Relaxed surfaces of BaPb2Tm6S12 (P-6)

Miller indices refer to the conventional cell with roughly a = 12.3 Å, c = 3.9 Å. A slab's termination, or an adsorbate's site, needn't be the most stable one. Unless it was free, the lattice is the bulk crystal's, which may come from another functional.

A (11-20) slab (4 Ba, 8 Pb, 48 S and 24 Tm atoms), relaxed in r2SCAN with the first 34 atoms held:
84
Lattice="7.9464 0 0 0 21.1514 0 0 0 28.0118" pbc="T T F"
Tm 0 6.922 11.819
Tm 3.973 6.922 11.819
S 0 4.204 11.94
S 3.973 4.204 11.94
Tm 0 14.297 11.936
Tm 3.973 14.297 11.936
Tm 0 21.084 12.158
Tm 3.973 21.084 12.158
S 1.987 16.129 12.35
S 5.96 16.129 12.35
S 1.987 7.676 13.504
S 5.96 7.676 13.504
S 1.987 19.808 13.537
S 5.96 19.808 13.537
Pb 1.987 3.525 14.006
Pb 5.96 3.525 14.006
Ba 0 10.576 14.006
Ba 3.973 10.576 14.006
Pb 0 17.626 14.006
Pb 3.973 17.626 14.006
S 0 1.397 14.451
S 3.973 1.397 14.451
S 0 13.842 14.538
S 3.973 13.842 14.538
S 0 4.975 15.626
S 3.973 4.975 15.626
Tm 1.987 0.085 15.833
Tm 5.96 0.085 15.833
Tm 1.987 6.828 16.071
Tm 5.96 6.828 16.071
S 1.987 16.941 16.13
S 5.96 16.941 16.13
Tm 1.987 14.238 16.219
Tm 5.96 14.238 16.219
Pb 1.95 13.653 7.816
Pb 7.933 6.287 8.113
S 0 3.587 8.31
S 3.971 3.325 8.393
S 0.127 11.788 8.403
S 3.827 11.825 8.427
Ba 7.919 0.568 8.535
S 3.919 15.522 9.424
S 0.066 15.525 9.45
Tm 5.945 10.955 9.832
Tm 2.098 3.772 10.034
Tm 5.846 3.769 10.034
S 1.944 6.48 9.953
S 5.998 6.451 9.958
Tm 1.986 10.72 9.965
Tm 5.936 17.174 10.036
Tm 2.019 17.263 10.096
S 7.92 19.062 10.17
S 4.018 18.968 10.428
S 1.929 1.156 10.855
S 6.014 1.169 10.876
S 7.843 9.432 10.936
S 4.062 9.431 10.976
S 1.988 12.468 11.891
S 5.956 12.5 11.883
S 6.021 11.539 16.325
S 1.922 11.563 16.344
S 0 8.46 16.586
S 3.978 8.525 16.777
S 0.03 19.914 17.102
S 3.932 19.951 17.163
S 5.987 2.147 17.607
S 1.976 2.08 17.759
Tm 4.01 3.927 17.934
Tm 7.922 3.976 17.958
Tm 3.974 11.304 18.047
Tm 0.009 17.295 17.993
Tm 3.936 17.392 17.963
Tm 0.003 10.539 18.075
S 7.916 14.536 18.128
S 4.022 14.209 18.167
S 2.023 5.592 18.543
S 5.938 5.616 18.565
Pb 3.976 8.206 19.53
Ba 1.89 20.669 19.471
S 2.128 10.265 19.617
S 5.827 10.356 19.645
S 1.989 17.727 19.648
S 5.925 17.332 19.732
Pb 6.017 14.711 20.052

A (11-21) slab (4 Ba, 8 Pb, 48 S and 24 Tm atoms), relaxed in r2SCAN with the first 30 atoms held:
84
Lattice="12.8419 0 0 -4.577 11.9985 0 0 0 28.9993" pbc="T T F"
Tm 6.507 3.007 12.484
Tm 0.379 7.109 12.547
S 8.688 1.38 12.55
Tm 7.525 10.806 12.669
Tm 5.037 7.463 13.008
Tm -0.628 11.124 13.138
Tm 10.617 3.227 13.219
S 8.434 4.822 13.17
S -0.306 1.346 13.518
Ba 2.459 3.569 13.677
Pb 9.494 7.569 13.677
S 5.229 10.054 13.919
S -0.485 5.055 13.967
S 2.596 7.091 14.109
S -0.713 8.754 14.439
S 1.724 11.272 14.56
S 2.965 0.612 15.074
S 5.7 3.163 15.068
S 8.535 10.023 15.086
Pb 8.88 0.462 15.342
S 6.125 6.825 15.319
Tm 7.737 4.791 15.814
S 9.917 3.165 15.88
Tm 1.608 8.894 15.878
Tm 0.49 0.592 15.999
Tm 6.267 9.248 16.338
Tm 5.178 0.91 16.468
Tm -0.995 5.012 16.549
S 9.663 6.606 16.5
S 0.923 3.131 16.848
S -0.727 7.45 7.981
S 5.811 6.593 8.327
Pb 1.176 9.498 8.405
S 8.583 8.744 8.463
S -0.89 11.302 8.451
S 3.383 3.133 8.67
S 2.832 11.804 9.068
Tm 5.188 1.385 9.31
Pb 8.152 6.189 9.457
Tm -0.758 5.496 9.593
Tm 6.224 8.961 9.56
Tm -1.995 9.162 9.641
Tm 3.948 5.426 9.777
S 7.098 3.179 9.868
Ba 1.187 1.294 10.051
Tm 9.134 1.497 10.054
S 11.154 3.173 10.331
S 6.429 11.502 10.299
S 3.897 8.158 10.621
S 1.438 5.308 10.846
S -1.96 6.973 11.247
S 0.509 9.451 11.182
Pb 3.038 10.564 11.685
S -2.853 10.689 11.717
S 4.442 1.378 11.809
S 7.311 8.131 11.767
S 4.828 4.998 12.132
Ba 3.656 5.417 17.017
S 0.746 6.844 17.243
Pb -2.093 9.49 17.171
S 6.444 11.924 17.254
S 3.824 8.959 17.477
S 7.519 1.078 17.805
S 0.498 10.569 17.852
S 4.119 2.426 18.393
S -3.013 11.87 18.446
S 7.482 8.63 18.728
S 7.134 4.922 18.755
Tm 9.207 6.596 18.97
Pb 10.309 2.308 19.066
Tm 1.601 2.572 19.242
S -1.563 4.873 19.237
Tm 2.916 10.88 19.375
Tm 6.344 2.515 19.52
Tm 7.46 11.184 19.498
Tm 0.39 6.75 19.75
S 2.384 5.04 20.009
S -1.858 8.223 19.967
Ba 4.769 7.748 20.228
Pb -0.326 10.63 20.522
S -0.455 1.601 20.6
S 5.161 10.728 20.645
S 1.763 8.814 20.73
S 6.353 0.553 21.109
